Relaxed point defects in B2O3 (P3121)

Each is one defect in a periodic cell, named by the atoms that it adds and removes. Nearby atoms may have rearranged, and its site needn't be the most stable one. Unless it was free, the lattice is the bulk crystal's, which may come from another functional.

One interstitial B atom (B49O72, charge +2, atomic moments summing to 0.6 μB), loosely relaxed in r2SCAN:
121
Lattice="0 -7.5233 -8.3854 0 -7.5233 8.3854 -8.6872 -7.5233 0" pbc="T T T"
O -4.379 -11.136 -7.522
B -1.394 -8.138 -7.49
O -1.659 -9.221 -6.679
B -7.476 -14.131 -6.567
O -7.911 -15.063 -5.725
O -1.482 -11.275 -5.59
B -5.17 -9.934 -5.609
O -5.811 -11.098 -5.35
B -7.407 -15.92 -4.767
B -3.166 -8.338 -4.844
O -3.939 -9.631 -4.744
O -8.102 -17.082 -4.593
O -5.969 -13.308 -4.556
B -5.322 -12.123 -4.569
O -1.623 -5.851 -4.575
O -6.361 -15.576 -3.974
O -2.165 -8.097 -3.974
O -8.612 -11.834 -3.872
B -7.825 -18.156 -3.772
B -5.682 -14.412 -3.758
O -4.22 -11.859 -3.802
B -3.557 -10.692 -3.757
B -1.394 -6.938 -3.78
B -7.941 -10.651 -3.671
O -2.513 -10.539 -2.959
O -6.775 -18.168 -2.896
O -4.656 -14.407 -2.872
O -0.375 -7.004 -2.881
O -6.9 -10.701 -2.788
O -4.792 -6.807 -2.74
B -8.525 -13.627 -1.983
B -2.016 -9.734 -1.965
B -6.326 -17.315 -1.912
B -4.194 -13.568 -1.902
B -6.406 -9.823 -1.873
O -7.166 -13.594 -1.815
O -5.025 -9.767 -1.787
O -0.669 -9.759 -1.791
B -4.198 -6.026 -1.822
O -2.828 -13.523 -1.724
O -2.856 -5.985 -1.715
O -0.727 -2.275 -1.688
O -2.844 -9.009 -1.154
O -0.625 -5.349 -1.161
O -5.201 -17.922 -1.134
O -7.189 -16.607 -1.094
O -5.027 -12.845 -1.084
B -4.39 -16.618 -1.018
B -8.535 -16.542 -0.969
B -6.397 -12.833 -0.957
O -0.664 -12.798 -1.026
O -7.208 -9.099 -1.032
B -4.198 -9.012 -1.003
B -2.034 -12.752 -0.917
B -8.586 -9.065 -0.888
B -1.953 -5.314 -0.911
O -5.035 -5.377 -0.827
B -5.24 -18.948 -0.163
O -6.915 -11.93 -0.066
O -2.537 -11.803 -0.07
O -4.703 -8.066 -0.136
O -0.343 -8.133 -0.055
O -4.784 -15.722 -0.034
O -0.375 -0.606 -0.007
O -2.362 -4.494 0.093
O -6.654 -19.48 0.191
B -3.548 -11.826 0.842
B -5.698 -8.124 0.762
O -6.439 -6.858 0.838
B -7.896 -11.908 0.882
B -1.3 -8.163 0.905
B -5.653 -15.599 0.989
O -2.067 -14.469 1.044
O -4.26 -10.66 1.009
B -3.382 -4.556 0.981
B -7.753 -19.324 1.084
O -6.421 -14.475 1.093
O -8.585 -10.721 1.057
O -1.973 -6.996 1.133
O -8.39 -18.159 1.204
O -5.949 -9.114 1.647
O -8.14 -12.958 1.731
O -3.784 -12.907 1.661
O -1.566 -9.246 1.699
O -8.102 -20.452 1.753
B -3.132 -14.092 1.808
B -5.297 -10.34 1.84
B -7.48 -14.147 1.904
B -0.879 -10.391 1.918
O -3.614 -5.503 1.909
B -0.95 -2.885 1.879
O -5.722 -16.559 1.991
B -2.977 -6.711 2.01
O -3.71 -14.989 2.691
O -1.448 -11.316 2.738
O -8.024 -15.035 2.797
O -5.82 -11.202 2.759
O -3.586 -7.601 2.828
B -0.96 -12.17 3.683
B -5.328 -12.105 3.667
B -0.914 -4.627 3.698
B -7.541 -15.863 3.761
O -6.018 -13.29 3.845
B -3.077 -8.434 3.771
O -8.184 -17.07 3.93
O -3.743 -9.624 3.9
O -1.578 -5.823 3.893
O -4.254 -11.861 4.481
O -8.536 -11.802 4.481
O -6.463 -15.528 4.56
B -3.499 -10.732 4.648
O -2.033 -8.078 4.581
B -5.788 -14.334 4.697
B -1.345 -6.893 4.726
O -2.492 -10.801 5.566
O -0.309 -6.913 5.623
B -2.09 -9.851 6.475
B -8.559 -13.632 6.624
O -7.224 -13.739 6.954
O -3.007 -9.146 7.191
B -6.415 -13.311 7.947

O in place of one B atom (B47O73, charge +1), loosely relaxed in r2SCAN:
120
Lattice="0 -7.5233 -8.3854 0 -7.5233 8.3854 -8.6872 -7.5233 0" pbc="T T T"
B -1.38 -8.139 -7.522
O -4.235 -10.752 -7.302
O -1.625 -9.213 -6.704
O -8.202 -13.101 -6.642
B -5.283 -10.408 -6.489
O -7.191 -14.137 -6.315
O -8.023 -15.182 -5.788
O -5.829 -11.275 -5.578
O -1.501 -11.272 -5.614
B -7.392 -15.939 -4.692
B -3.118 -8.376 -4.679
B -5.31 -12.087 -4.613
O -8.114 -17.066 -4.536
O -3.78 -9.566 -4.519
O -6.01 -13.233 -4.352
O -1.656 -5.813 -4.438
O -6.379 -15.52 -3.937
O -4.21 -11.802 -3.859
O -2.062 -8.073 -3.852
O -8.62 -11.819 -3.822
B -7.892 -18.165 -3.708
B -7.905 -10.652 -3.689
B -3.513 -10.635 -3.708
B -5.699 -14.347 -3.647
B -1.388 -6.897 -3.645
O -6.867 -18.174 -2.81
O -4.673 -14.449 -2.763
O -6.86 -10.683 -2.81
O -2.49 -10.658 -2.806
O -4.677 -6.94 -2.817
O -0.322 -6.933 -2.787
B -6.364 -17.301 -1.885
B -8.526 -13.559 -1.87
B -4.181 -13.545 -1.854
B -6.372 -9.796 -1.902
B -2.013 -9.762 -1.9
B -4.177 -6.026 -1.935
O -0.655 -2.25 -1.75
O -5.004 -17.295 -1.721
O -7.164 -13.547 -1.695
O -2.819 -13.517 -1.7
O -5.004 -9.77 -1.747
O -0.651 -9.735 -1.728
O -2.817 -6.011 -1.745
O -7.164 -16.55 -1.068
O -4.996 -12.791 -1.054
O -0.647 -12.787 -1.055
O -7.172 -9.048 -1.074
O -2.837 -9.013 -1.09
O -0.655 -5.286 -1.065
B -4.196 -9.016 -0.955
B -8.528 -16.514 -0.914
B -4.19 -16.54 -0.908
B -6.36 -12.78 -0.887
B -2.016 -12.761 -0.888
B -8.545 -9.018 -0.931
B -2.02 -5.259 -0.913
O -6.805 -19.488 0.048
O -4.679 -15.647 0.002
O -6.855 -11.878 0.009
O -2.507 -11.859 0.017
O -4.722 -8.131 -0.024
O -0.322 -8.134 0.027
O -2.52 -4.378 0
O -0.362 -0.593 -0.044
O -6.526 -7.039 0.789
B -7.824 -19.487 0.909
B -5.702 -15.665 0.909
B -7.889 -11.91 0.902
B -3.542 -11.899 0.91
B -5.729 -8.241 0.86
B -1.347 -8.17 0.929
B -3.543 -4.403 0.905
O -8.59 -18.403 1.141
O -6.404 -14.496 1.075
O -2.072 -14.487 1.051
O -8.596 -10.74 1.055
O -4.247 -10.726 1.089
O -2.066 -7.014 1.095
O -5.953 -16.747 1.715
O -8.134 -12.984 1.717
O -3.795 -12.977 1.713
O -1.589 -9.269 1.716
O -3.817 -5.498 1.684
O -5.967 -9.216 1.753
B -0.98 -2.891 1.845
B -7.467 -14.176 1.882
B -3.127 -14.169 1.869
B -0.969 -10.465 1.927
B -5.291 -10.428 1.915
B -3.135 -6.674 1.883
O -8.001 -15.053 2.786
O -3.636 -15.03 2.794
O -5.835 -11.276 2.822
O -1.524 -11.303 2.842
O -3.683 -7.532 2.796
B -7.477 -15.921 3.698
B -5.302 -12.165 3.717
B -3.147 -8.387 3.72
B -0.969 -4.614 3.683
B -1.014 -12.138 3.795
O -8.148 -17.112 3.866
O -5.961 -13.357 3.865
O -3.81 -9.58 3.892
O -1.625 -5.807 3.856
O -6.419 -15.604 4.513
O -8.601 -11.792 4.496
O -4.25 -11.837 4.53
O -2.081 -8.054 4.513
B -5.709 -14.439 4.668
B -3.553 -10.662 4.694
B -1.378 -6.882 4.672
O -2.519 -10.692 5.585
O -0.359 -6.897 5.582
B -8.55 -13.531 6.484
B -2.022 -9.794 6.487
O -7.176 -13.487 6.607
O -4.991 -12.792 7.26
O -2.828 -9.043 7.303
B -6.345 -12.78 7.42

O in place of one B atom (B47O73, charge -1), loosely relaxed in r2SCAN:
120
Lattice="0 -7.5233 -8.3854 0 -7.5233 8.3854 -8.6872 -7.5233 0" pbc="T T T"
B -1.296 -8.12 -7.486
O -4.272 -10.709 -7.27
O -1.549 -9.191 -6.65
B -5.31 -10.399 -6.425
O -6.756 -14.406 -6.172
O -7.881 -15.251 -5.752
O -1.446 -11.268 -5.581
O -5.819 -11.257 -5.499
O -1.519 -5.896 -4.844
B -7.42 -15.974 -4.66
B -3.086 -8.387 -4.699
B -5.312 -12.113 -4.561
O -3.75 -9.579 -4.517
O -8.133 -17.121 -4.445
O -6.001 -13.244 -4.255
O -8.563 -11.861 -4.076
O -4.171 -11.827 -3.854
O -2.037 -8.038 -3.9
B -1.332 -6.836 -3.89
O -6.417 -15.578 -3.839
B -7.904 -10.727 -3.823
B -3.474 -10.661 -3.727
B -7.887 -18.199 -3.632
B -5.732 -14.404 -3.611
O -6.899 -10.739 -2.862
O -2.414 -10.694 -2.862
O -0.371 -6.795 -2.913
O -6.875 -18.22 -2.72
O -4.685 -14.525 -2.737
O -4.77 -6.9 -2.691
B -6.392 -9.852 -1.97
B -8.601 -13.497 -1.941
B -1.976 -9.794 -1.938
B -6.379 -17.343 -1.795
B -4.213 -13.607 -1.844
O -5.011 -9.838 -1.827
B -4.295 -6.009 -1.767
O -2.854 -13.577 -1.687
O -7.238 -13.542 -1.701
O -0.63 -9.756 -1.707
O -0.67 -2.268 -1.741
O -5.018 -17.33 -1.65
O -2.929 -5.971 -1.65
O -2.837 -9.054 -1.177
O -5.04 -12.835 -1.076
O -0.695 -12.798 -1.102
O -7.168 -9.096 -1.123
O -0.724 -5.24 -1.105
O -7.176 -16.592 -0.97
B -4.196 -9.082 -1.033
B -4.195 -16.558 -0.87
B -6.404 -12.799 -0.915
B -2.043 -12.798 -0.909
B -8.536 -9.042 -0.947
O -5.106 -5.289 -0.92
B -2.081 -5.214 -0.892
B -8.548 -16.549 -0.832
O -4.689 -8.224 -0.097
O -0.332 -0.614 -0.058
O -4.68 -15.657 0.035
O -6.866 -11.883 -0.012
O -2.524 -11.88 -0.029
O -0.389 -8.043 -0.029
O -2.548 -4.311 0.029
O -7.015 -19.535 0.21
B -5.701 -8.304 0.793
O -6.494 -7.163 0.846
B -7.868 -11.9 0.91
B -3.47 -11.909 0.946
B -1.414 -8.037 0.873
B -3.578 -4.351 0.93
B -5.684 -15.66 0.957
O -0.003 -10.531 0.966
O -2.101 -6.861 1.044
B -8.096 -19.324 1.062
O -6.383 -14.482 1.102
O -2.01 -14.488 1.053
O -4.191 -10.755 1.09
O -8.553 -10.726 1.081
O -8.118 -12.974 1.722
O -5.919 -9.292 1.693
O -1.73 -9.083 1.682
O -3.845 -5.428 1.735
O -5.954 -16.718 1.79
O -3.697 -12.967 1.771
B -1.069 -10.284 1.819
B -7.448 -14.161 1.903
B -3 -14.142 1.946
B -5.249 -10.465 1.892
B -3.158 -6.603 1.884
B -0.916 -2.87 1.895
O -8.51 -20.161 2.013
O -1.556 -11.16 2.718
O -3.615 -15.058 2.77
O -7.984 -15.014 2.816
O -5.803 -11.327 2.791
O -3.665 -7.495 2.783
B -0.669 -12.259 3.14
B -7.459 -15.922 3.702
B -5.26 -12.185 3.706
B -3.116 -8.392 3.662
B -0.933 -4.624 3.715
O -8.121 -17.1 3.824
O -3.769 -9.59 3.828
O -5.942 -13.361 3.892
O -1.603 -5.814 3.862
O -6.412 -15.6 4.537
O -8.568 -11.847 4.543
O -4.199 -11.848 4.492
O -2.059 -8.067 4.476
B -3.487 -10.677 4.628
B -5.732 -14.424 4.733
B -1.357 -6.905 4.66
O -2.529 -10.674 5.584
O -0.35 -6.937 5.582
B -8.569 -13.572 6.512
B -2.034 -9.796 6.493
O -7.221 -13.537 6.72
O -2.838 -9.047 7.319
B -6.489 -12.824 7.646

O in place of one B atom (B47O73, charge -3), loosely relaxed in r2SCAN:
120
Lattice="0 -7.5233 -8.3854 0 -7.5233 8.3854 -8.6872 -7.5233 0" pbc="T T T"
B -1.138 -8.079 -7.327
O -4.243 -10.635 -7.139
O -7.602 -15.198 -6.382
O -1.247 -9.072 -6.398
B -5.288 -10.31 -6.331
O -5.863 -11.192 -5.473
O -8.104 -17.422 -5.004
B -7.458 -15.548 -5.019
O -1.539 -6.017 -4.922
B -5.309 -12.129 -4.639
B -3.075 -8.46 -4.607
O -5.954 -13.308 -4.518
O -3.849 -9.605 -4.543
O -6.213 -15.63 -4.366
O -8.478 -15.135 -4.26
O -8.565 -11.888 -4.079
B -7.876 -18.242 -3.945
B -5.629 -14.493 -3.923
O -4.203 -11.86 -3.871
B -0.975 -7.036 -3.912
B -7.891 -10.756 -3.811
B -3.518 -10.675 -3.738
O -2.068 -8.263 -3.677
O -6.914 -18.028 -2.992
O -4.692 -14.568 -2.914
O -2.492 -10.588 -2.876
O -6.907 -10.769 -2.828
O -0.906 -6.472 -2.651
O -4.743 -6.89 -2.615
B -2.036 -9.308 -2.391
B -6.446 -17.258 -1.982
B -4.269 -13.642 -1.993
O -0.675 -9.421 -2.003
B -6.41 -9.851 -1.941
O -5.08 -17.301 -1.762
O -2.909 -13.592 -1.791
O -7.39 -13.541 -1.771
O -5.042 -9.778 -1.796
B -0.086 -5.893 -1.801
B -4.296 -5.984 -1.677
O -0.705 -2.326 -1.729
O -2.897 -8.804 -1.354
O -2.969 -5.907 -1.439
O -5.129 -12.912 -1.229
O -0.733 -12.823 -1.203
O -7.226 -16.532 -1.119
O -7.215 -9.104 -1.123
B -4.209 -8.947 -1.067
B -4.253 -16.561 -0.951
B -8.603 -16.39 -1.049
B -6.487 -12.838 -1.013
B -2.083 -12.847 -0.983
B -8.581 -9.085 -0.926
O -0.733 -5.171 -0.817
B -2.102 -5.157 -0.697
O -6.873 -11.948 -0.059
O -0.399 -8.028 -0.062
O -0.397 -0.635 -0.099
O -4.731 -15.683 -0.023
O -2.512 -12.024 -0.016
O -4.7 -8.169 -0.03
O -2.568 -4.192 0.142
O -7.052 -19.544 0.177
B -1.416 -8.034 0.841
B -7.871 -11.899 0.893
B -5.709 -8.385 0.865
B -5.665 -15.625 0.957
B -3.36 -11.996 1.041
O -0.016 -10.566 0.952
B -8.083 -19.329 1.059
O -6.358 -14.453 1.097
O -4.123 -10.855 1.057
O -8.469 -10.721 1.112
O -2.092 -6.852 1.067
B -3.529 -4.26 1.08
O -1.853 -14.457 1.194
O -6.436 -7.275 1.237
O -5.967 -9.522 1.532
O -1.727 -9.095 1.646
O -8.09 -12.979 1.743
O -5.934 -16.643 1.839
B -5.236 -10.621 1.786
B -1.072 -10.302 1.792
O -3.797 -5.386 1.827
B -7.415 -14.146 1.921
B -3.136 -6.587 1.921
O -8.422 -20.167 2.037
O -3.47 -12.926 2.005
B -2.571 -14.012 2.346
B -0.482 -2.717 2.283
O -5.741 -11.49 2.704
O -1.518 -11.189 2.706
O -7.928 -15.023 2.839
O -3.653 -7.519 2.773
O -1.378 -3.749 2.826
O -3.418 -15.037 2.908
B -0.636 -12.296 3.122
B -5.181 -12.283 3.648
B -3.099 -8.44 3.626
B -7.418 -15.935 3.729
B -0.942 -4.659 3.711
O -8.093 -17.114 3.84
O -3.737 -9.642 3.784
O -5.854 -13.459 3.875
O -1.632 -5.854 3.854
O -2.036 -8.123 4.433
O -8.545 -11.93 4.529
O -4.205 -11.875 4.508
O -6.387 -15.63 4.598
B -3.488 -10.712 4.612
B -1.355 -6.948 4.625
B -5.673 -14.466 4.777
O -0.334 -6.99 5.533
O -2.541 -10.712 5.577
B -8.584 -13.594 6.448
B -2.063 -9.832 6.493
O -7.237 -13.55 6.696
O -2.895 -9.064 7.264
O -5.159 -12.768 7.477
B -6.527 -12.809 7.609

O in place of one B atom (B47O73, charge -2, atomic moments summing to 0.9 μB), loosely relaxed in r2SCAN:
120
Lattice="0 -7.5233 -8.3854 0 -7.5233 8.3854 -8.6872 -7.5233 0" pbc="T T T"
B -1.277 -8.08 -7.42
O -4.277 -10.695 -7.232
O -1.557 -9.204 -6.652
O -6.415 -14.23 -6.403
B -5.302 -10.373 -6.381
O -1.429 -11.278 -5.568
O -5.84 -11.242 -5.481
O -8.497 -15.001 -4.954
O -1.612 -5.937 -4.972
B -3.01 -8.405 -4.671
B -5.323 -12.13 -4.571
O -8.016 -17.227 -4.505
B -7.639 -15.891 -4.456
O -3.755 -9.584 -4.514
O -6.021 -13.256 -4.276
B -0.965 -7.075 -4.163
O -8.612 -11.886 -4.133
O -1.896 -8.198 -3.95
O -4.169 -11.851 -3.884
B -7.945 -10.759 -3.855
O -6.465 -15.582 -3.806
B -3.468 -10.681 -3.76
B -7.805 -18.273 -3.675
B -5.782 -14.412 -3.602
O -6.97 -10.764 -2.857
O -2.406 -10.734 -2.891
O -0.538 -6.711 -2.846
O -6.86 -18.273 -2.688
O -4.704 -14.523 -2.747
O -4.759 -6.909 -2.688
B -6.42 -9.881 -1.984
B -1.97 -9.773 -2.026
B -8.666 -13.483 -1.926
O -5.038 -9.873 -1.869
B -6.377 -17.352 -1.801
B -4.235 -13.615 -1.844
O -0.628 -9.724 -1.766
B -4.284 -6.007 -1.77
O -2.878 -13.588 -1.664
O -7.279 -13.536 -1.715
O -0.677 -2.245 -1.724
O -5.016 -17.325 -1.638
O -2.931 -5.958 -1.61
O -2.851 -9.052 -1.266
O -2.843 -16.55 -1.067
O -5.07 -12.84 -1.089
O -0.715 -12.796 -1.106
O -7.165 -9.111 -1.107
B -4.202 -9.115 -1.091
O -7.181 -16.574 -1.007
O -0.727 -5.209 -1.023
B -8.553 -16.519 -0.891
B -4.198 -16.544 -0.861
B -6.435 -12.806 -0.933
B -2.065 -12.809 -0.881
B -8.543 -9.039 -0.912
O -5.114 -5.282 -0.945
B -2.088 -5.198 -0.857
O -4.685 -8.292 -0.122
O -0.393 -8.029 -0.065
O -4.677 -15.648 0.046
O -6.885 -11.892 -0.02
O -2.531 -11.899 0.006
O -2.57 -4.279 0.048
O -0.303 -0.616 -0.007
O -7.008 -19.523 0.171
B -5.776 -8.375 0.674
O -6.498 -7.147 0.702
B -1.418 -8.029 0.834
O -8.672 -18.047 0.932
B -7.901 -11.916 0.887
B -8.083 -19.32 1.022
B -5.644 -15.626 0.998
B -3.44 -11.905 1.031
O -2.108 -6.857 1.026
B -3.585 -4.334 0.954
O -6.361 -14.458 1.125
O -4.23 -10.77 1.066
O -8.584 -10.746 1.056
O -1.916 -14.438 1.165
O -6.043 -9.345 1.575
O -1.73 -9.084 1.631
O -8.132 -12.986 1.715
O -3.844 -5.426 1.743
O -5.925 -16.679 1.837
B -5.312 -10.484 1.835
B -1.059 -10.279 1.768
B -7.438 -14.155 1.913
B -3.159 -6.605 1.877
B -0.922 -2.871 1.897
O -8.497 -20.168 1.96
O -3.554 -12.871 1.956
B -2.667 -13.962 2.32
O -1.55 -11.15 2.664
O -7.975 -15.017 2.82
O -5.804 -11.333 2.78
O -3.655 -7.503 2.772
O -3.513 -14.988 2.883
B -0.693 -12.277 3.055
B -7.446 -15.935 3.696
B -5.218 -12.201 3.667
B -3.125 -8.392 3.664
B -0.902 -4.647 3.705
O -8.121 -17.113 3.804
O -5.883 -13.393 3.847
O -3.78 -9.584 3.834
O -1.597 -5.826 3.857
O -6.403 -15.612 4.535
O -8.507 -11.919 4.511
O -4.21 -11.831 4.512
O -2.065 -8.074 4.475
B -3.5 -10.665 4.642
B -5.688 -14.445 4.706
B -1.362 -6.913 4.66
O -2.529 -10.655 5.589
O -0.372 -6.949 5.593
B -8.587 -13.565 6.505
B -2.039 -9.778 6.502
O -7.237 -13.526 6.688
B -6.492 -12.823 7.611

O in place of one B atom (B47O73, charge -4, atomic moments summing to 0.9 μB), loosely relaxed in r2SCAN:
120
Lattice="0 -7.5233 -8.3854 0 -7.5233 8.3854 -8.6872 -7.5233 0" pbc="T T T"
O -4.294 -10.65 -7.19
B -0.788 -7.994 -7.11
O -8.065 -15.335 -6.403
O -1.273 -9.12 -6.345
O -5.871 -11.11 -5.458
B -7.615 -15.389 -5.101
O -8.178 -17.485 -4.935
O -1.59 -5.97 -4.802
B -3.028 -8.449 -4.687
O -6.293 -15.487 -4.636
B -5.325 -12.048 -4.631
O -3.788 -9.601 -4.618
O -6.013 -13.194 -4.496
O -8.472 -15.045 -4.146
B -5.703 -14.433 -4.025
B -7.907 -18.287 -3.895
O -8.652 -11.824 -3.928
O -4.178 -11.835 -3.912
B -3.46 -10.669 -3.815
B -1.042 -7.02 -3.842
B -7.922 -10.713 -3.735
O -2.042 -8.247 -3.724
O -6.884 -18.05 -3.003
O -4.787 -14.595 -2.997
O -2.42 -10.599 -2.969
O -6.871 -10.766 -2.83
O -4.754 -6.785 -2.681
B -1.968 -9.339 -2.452
O -0.952 -6.54 -2.548
B -4.325 -13.694 -2.052
O -0.61 -9.443 -2.057
B -6.425 -17.351 -1.946
B -6.371 -9.867 -1.93
O -2.966 -13.674 -1.838
O -4.997 -9.787 -1.849
B -0.119 -5.898 -1.757
O -0.677 -2.321 -1.758
O -5.057 -17.374 -1.735
O -7.426 -13.561 -1.744
B -4.338 -6.003 -1.611
O -2.987 -5.84 -1.476
O -2.818 -8.846 -1.433
O -5.16 -12.941 -1.282
O -0.787 -12.952 -1.154
O -7.2 -16.618 -1.079
B -8.571 -16.44 -1.059
O -7.179 -9.161 -1.091
B -4.13 -8.97 -1.146
B -4.229 -16.595 -0.962
B -2.136 -12.926 -1.011
B -6.508 -12.845 -1.022
B -8.561 -9.099 -0.905
O -0.749 -5.132 -0.806
O -5.173 -5.461 -0.714
B -2.125 -5.117 -0.721
O -4.72 -15.673 -0.075
O -2.623 -12.031 -0.126
O -6.864 -11.937 -0.072
O -4.557 -8.163 -0.142
O -0.382 -8.079 -0.079
O -0.416 -0.689 -0.087
O -2.585 -4.159 0.126
O -7.084 -19.732 0.313
B -5.682 -8.172 0.653
O -6.387 -7.015 0.706
B -1.388 -8.06 0.839
B -5.651 -15.608 0.907
B -7.839 -11.881 0.911
O -8.682 -18.177 1.016
B -3.4 -11.96 0.987
O -4.143 -10.791 1.024
B -3.557 -4.264 1.047
O -6.338 -14.433 1.06
O -2.053 -6.867 1.061
B -8.052 -19.43 1.191
O -8.433 -10.715 1.161
O -1.673 -14.408 1.313
O -5.89 -9.258 1.479
O -1.697 -9.118 1.642
O -8.06 -12.975 1.74
O -5.93 -16.612 1.794
B -5.236 -10.421 1.75
B -1.051 -10.333 1.824
O -3.76 -5.378 1.826
B -7.39 -14.142 1.901
B -3.095 -6.575 1.912
B -5.31 -17.809 2.014
O -3.44 -12.887 1.959
O -8.417 -20.173 2.247
B -2.526 -13.972 2.337
B -0.484 -2.757 2.351
O -5.762 -11.31 2.669
O -7.921 -15.038 2.79
O -1.532 -11.167 2.771
O -3.623 -7.496 2.766
O -1.376 -3.826 2.832
O -3.399 -15.007 2.863
B -0.677 -12.267 3.255
B -5.236 -12.155 3.602
B -3.105 -8.417 3.634
B -7.411 -15.907 3.724
O -5.906 -13.346 3.818
O -3.773 -9.597 3.786
B -0.944 -4.705 3.754
O -8.089 -17.083 3.886
O -1.628 -5.9 3.888
O -6.361 -15.557 4.542
O -4.231 -11.818 4.458
O -2.043 -8.147 4.452
O -8.564 -11.979 4.592
B -3.493 -10.681 4.59
B -5.681 -14.364 4.721
B -1.34 -6.985 4.666
O -2.53 -10.696 5.539
O -0.322 -7.057 5.558
B -2.036 -9.824 6.46
B -8.569 -13.753 6.586
O -7.275 -13.81 6.921
O -2.88 -9.071 7.234
B -6.517 -13.375 8.096

B in place of one O atom (B49O71, charge +1), loosely relaxed in r2SCAN:
120
Lattice="0 -7.5233 -8.3854 0 -7.5233 8.3854 -8.6872 -7.5233 0" pbc="T T T"
B -1.39 -8.118 -7.432
O -4.265 -10.764 -7.285
B -7.322 -14.313 -6.914
O -8.044 -13.168 -6.72
O -1.595 -9.178 -6.592
B -5.327 -10.451 -6.471
O -5.859 -11.344 -5.573
O -1.447 -11.244 -5.511
B -5.31 -12.199 -4.655
B -3.138 -8.37 -4.67
B -7.224 -16.171 -4.498
O -3.788 -9.576 -4.533
O -1.606 -5.844 -4.491
O -5.97 -13.39 -4.418
O -8.169 -17.124 -4.234
O -8.607 -11.804 -3.854
O -4.227 -11.841 -3.891
B -3.514 -10.675 -3.756
O -2.085 -8.068 -3.839
B -7.927 -10.626 -3.708
B -1.381 -6.903 -3.649
B -7.951 -18.228 -3.452
O -6.487 -15.569 -3.528
B -5.733 -14.41 -3.529
O -2.445 -10.719 -2.888
O -4.695 -6.839 -2.88
O -6.937 -10.638 -2.758
O -0.355 -6.92 -2.751
O -6.827 -18.282 -2.664
O -4.661 -14.423 -2.69
B -1.942 -9.835 -1.981
O -4.937 -9.852 -1.895
B -6.293 -9.817 -1.932
B -4.199 -5.981 -1.935
B -6.328 -17.378 -1.764
B -8.548 -13.549 -1.849
B -4.185 -13.524 -1.793
O -2.831 -5.968 -1.767
O -7.179 -13.514 -1.678
O -0.589 -9.837 -1.734
O -0.583 -2.175 -1.679
O -4.958 -17.319 -1.637
O -2.829 -13.494 -1.632
O -2.765 -9.066 -1.202
B -4.114 -9.06 -1.123
O -7.143 -16.629 -0.952
O -2.781 -16.555 -0.995
O -5.012 -12.759 -1.005
O -0.662 -12.743 -1.034
O -7.018 -9.018 -0.951
O -0.668 -5.261 -1.046
B -8.51 -16.595 -0.87
B -6.379 -12.758 -0.864
B -2.021 -12.717 -0.85
B -2.039 -5.243 -0.911
B -4.16 -16.552 -0.828
B -8.502 -8.98 -0.827
O -4.693 -8.183 -0.277
O -6.86 -19.432 0.009
O -6.882 -11.837 0.022
O -2.544 -11.8 0.035
O -0.364 -8.175 -0.001
O -2.536 -4.366 0.011
O -4.66 -15.663 0.078
B -6 -8.206 0.119
O -0.289 -0.595 0.098
O -6.533 -6.935 0.347
B -7.869 -19.522 0.919
B -5.719 -15.695 0.95
B -7.922 -11.9 0.91
B -3.602 -11.854 0.9
B -1.393 -8.204 0.897
B -3.582 -4.414 0.892
O -4.374 -10.683 1.024
O -2.114 -7.041 1.041
O -8.585 -18.373 1.141
O -6.429 -14.519 1.083
O -2.086 -14.472 1.083
O -8.598 -10.71 1.108
O -6.141 -9.052 1.464
O -8.168 -12.986 1.689
O -3.825 -12.934 1.714
O -1.639 -9.291 1.693
O -3.848 -5.516 1.662
O -5.977 -16.77 1.764
B -5.399 -10.334 1.828
B -3.17 -6.696 1.844
B -7.507 -14.181 1.859
B -3.155 -14.132 1.896
B -0.976 -10.478 1.895
B -0.959 -2.872 1.942
B -6.957 -8.232 2.33
O -8.054 -15.031 2.774
O -3.661 -14.998 2.818
O -1.529 -11.314 2.823
O -3.684 -7.53 2.793
O -5.877 -11.049 2.861
B -7.503 -15.868 3.696
B -0.98 -12.16 3.738
B -5.333 -12.013 3.735
B -3.148 -8.351 3.736
O -5.999 -13.208 3.833
B -0.985 -4.609 3.804
O -8.147 -17.072 3.878
O -3.832 -9.518 3.947
O -1.654 -5.798 3.894
O -6.452 -15.489 4.494
O -4.255 -11.748 4.535
O -2.082 -8.043 4.532
B -5.746 -14.309 4.633
O -8.654 -11.86 4.69
B -3.535 -10.592 4.735
B -1.397 -6.871 4.705
O -2.47 -10.619 5.609
O -0.397 -6.89 5.629
B -8.563 -13.452 6.457
O -7.198 -13.412 6.532
B -1.98 -9.747 6.539
O -5.004 -12.792 7.289
B -6.375 -12.811 7.47
